Relaxed structures from a DFT study of these cases:
- the reaction Cu(HCOO)* → Cu(HCOO)(g) at the added Cu atom (originally bonded to 3 Cu) on Cu(111) with an adatom
- the reaction Cu* + HCOOH(g) → Cu(HCOO)* + 0.5 H2(g) at the added Cu atom (originally bonded to 3 Cu) on Cu(111) with an adatom
- the reaction Cu* + HCOOH(g) → Cu(HCOO)(g) + 0.5 H2(g) at the added Cu atom (originally bonded to 3 Cu) on Cu(111) with an adatom
- the added Cu atom (originally bonded to 3 Cu) carrying 1 HCOO on Cu(111) with an adatom
- the etch reaction Cu(s) + HCOOH(g) → Cu(HCOO)(g) + 0.5 H2(g) of bulk Cu (Fm-3m)

They can include metastable forms and reference structures, such as a clean host or a free molecule. Learned potentials proposed many of the starting structures, and made any amorphous part.

A slab (1 C, 76 Cu, 1 H and 2 O atoms), relaxed in r2SCAN+rVV10 with the first 25 atoms held:
80
Lattice="12.5875 0 0 6.2938 10.9011 0 0 0 25" pbc="T T F"
Cu 1.259 0.727 6
Cu 3.776 0.727 6
Cu 6.294 0.727 6
Cu 8.811 0.727 6
Cu 11.329 0.727 6
Cu 2.518 2.907 6
Cu 5.035 2.907 6
Cu 7.553 2.907 6
Cu 10.07 2.907 6
Cu 12.588 2.907 6
Cu 3.776 5.087 6
Cu 6.294 5.087 6
Cu 8.811 5.087 6
Cu 11.329 5.087 6
Cu 13.846 5.087 6
Cu 5.035 7.267 6
Cu 7.553 7.267 6
Cu 10.07 7.267 6
Cu 12.588 7.267 6
Cu 15.105 7.267 6
Cu 6.294 9.448 6
Cu 8.811 9.448 6
Cu 11.329 9.448 6
Cu 13.846 9.448 6
Cu 16.364 9.448 6
Cu 2.519 1.454 8.029
Cu 5.036 1.454 8.029
Cu 7.554 1.457 8.039
Cu 10.066 1.458 8.04
Cu 12.588 1.452 8.03
Cu 3.777 3.634 8.029
Cu 6.297 3.636 8.03
Cu 8.807 3.633 8.015
Cu 11.33 3.632 8.026
Cu 13.849 3.636 8.028
Cu 5.039 5.813 8.039
Cu 7.55 5.811 8.015
Cu 15.104 5.813 8.032
Cu 6.295 7.989 8.04
Cu 8.811 7.996 8.027
Cu 13.843 7.992 8.037
Cu 16.364 7.993 8.031
Cu 7.552 10.176 8.03
Cu 10.073 10.175 8.028
Cu 12.586 10.174 8.032
Cu 15.104 10.175 8.031
Cu 17.621 10.174 8.033
Cu 10.087 5.824 8.051
Cu 12.57 5.823 8.076
Cu 11.327 7.974 8.076
Cu 10.081 4.317 10.029
Cu 8.779 6.571 10.029
Cu -0.002 -0.001 10.065
Cu 2.516 0.008 10.066
Cu 5.035 0.005 10.063
Cu 7.556 0.007 10.069
Cu 10.069 0.001 10.067
Cu 1.264 2.175 10.066
Cu 3.776 2.18 10.063
Cu 6.288 2.178 10.065
Cu 8.806 2.188 10.092
Cu 11.336 2.165 10.066
Cu 12.603 4.332 10.054
Cu 2.522 4.358 10.063
Cu 5.03 4.357 10.064
Cu 7.538 4.352 10.072
Cu 3.784 6.54 10.069
Cu 6.298 6.533 10.092
Cu 13.874 6.542 10.06
Cu 5.035 8.72 10.067
Cu 7.543 8.735 10.066
Cu 10.053 8.749 10.054
Cu 12.602 8.745 10.059
Cu 15.113 8.726 10.064
Cu 11.305 6.527 10.23
Cu 8.856 5.112 11.889
O 11.601 6.692 12.187
C 10.992 6.338 13.226
O 9.905 5.712 13.329
H 11.472 6.609 14.179

A slab (1 C, 76 Cu, 1 H and 2 O atoms), relaxed in r2SCAN+rVV10 with the first 25 atoms held:
80
Lattice="12.5875 0 0 6.2938 10.9011 0 0 0 25" pbc="T T F"
Cu 1.259 0.727 6
Cu 3.776 0.727 6
Cu 6.294 0.727 6
Cu 8.811 0.727 6
Cu 11.329 0.727 6
Cu 2.518 2.907 6
Cu 5.035 2.907 6
Cu 7.553 2.907 6
Cu 10.07 2.907 6
Cu 12.588 2.907 6
Cu 3.776 5.087 6
Cu 6.294 5.087 6
Cu 8.811 5.087 6
Cu 11.329 5.087 6
Cu 13.846 5.087 6
Cu 5.035 7.267 6
Cu 7.553 7.267 6
Cu 10.07 7.267 6
Cu 12.588 7.267 6
Cu 15.105 7.267 6
Cu 6.294 9.448 6
Cu 8.811 9.448 6
Cu 11.329 9.448 6
Cu 13.846 9.448 6
Cu 16.364 9.448 6
Cu 2.516 1.454 8.029
Cu 5.034 1.452 8.03
Cu 7.556 1.457 8.04
Cu 10.069 1.457 8.039
Cu 12.586 1.454 8.029
Cu 3.774 3.635 8.028
Cu 6.292 3.632 8.027
Cu 8.816 3.633 8.015
Cu 11.325 3.636 8.031
Cu 13.845 3.635 8.029
Cu 10.073 5.811 8.015
Cu 12.583 5.813 8.039
Cu 15.106 5.813 8.032
Cu 8.812 7.996 8.026
Cu 11.327 7.989 8.041
Cu 13.846 7.993 8.031
Cu 16.367 7.992 8.037
Cu 7.55 10.176 8.028
Cu 10.07 10.176 8.03
Cu 12.589 10.173 8.033
Cu 15.106 10.175 8.031
Cu 17.624 10.174 8.032
Cu 5.053 5.822 8.075
Cu 7.535 5.824 8.051
Cu 6.295 7.974 8.076
Cu 7.542 4.317 10.029
Cu 8.844 6.572 10.029
Cu 2.519 0.008 10.066
Cu 5.037 -0.001 10.065
Cu 7.553 0 10.067
Cu 10.067 0.007 10.069
Cu 12.588 0.006 10.063
Cu 1.258 2.18 10.063
Cu 3.77 2.175 10.066
Cu 6.287 2.164 10.066
Cu 8.816 2.187 10.091
Cu 11.334 2.178 10.065
Cu 5.019 4.331 10.054
Cu 10.083 4.353 10.075
Cu 12.592 4.357 10.065
Cu 15.1 4.358 10.063
Cu 11.324 6.533 10.092
Cu 13.838 6.54 10.069
Cu 16.336 6.541 10.06
Cu 7.569 8.749 10.054
Cu 10.08 8.735 10.066
Cu 12.587 8.72 10.067
Cu 15.097 8.725 10.064
Cu 17.608 8.744 10.06
Cu 6.318 6.527 10.231
Cu 8.76 5.118 11.891
O 6.011 6.688 12.187
C 6.618 6.332 13.226
O 7.708 5.711 13.332
H 6.133 6.596 14.178

A molecule (1 C, 1 Cu, 1 H and 2 O atoms), relaxed in r2SCAN+rVV10:
5
pbc="F F F"
Cu -1.286 1.116 -0.665
O 0.688 0.862 -0.185
C 0.339 -0.293 0.175
O -0.848 -0.713 0.098
H 1.107 -0.972 0.577
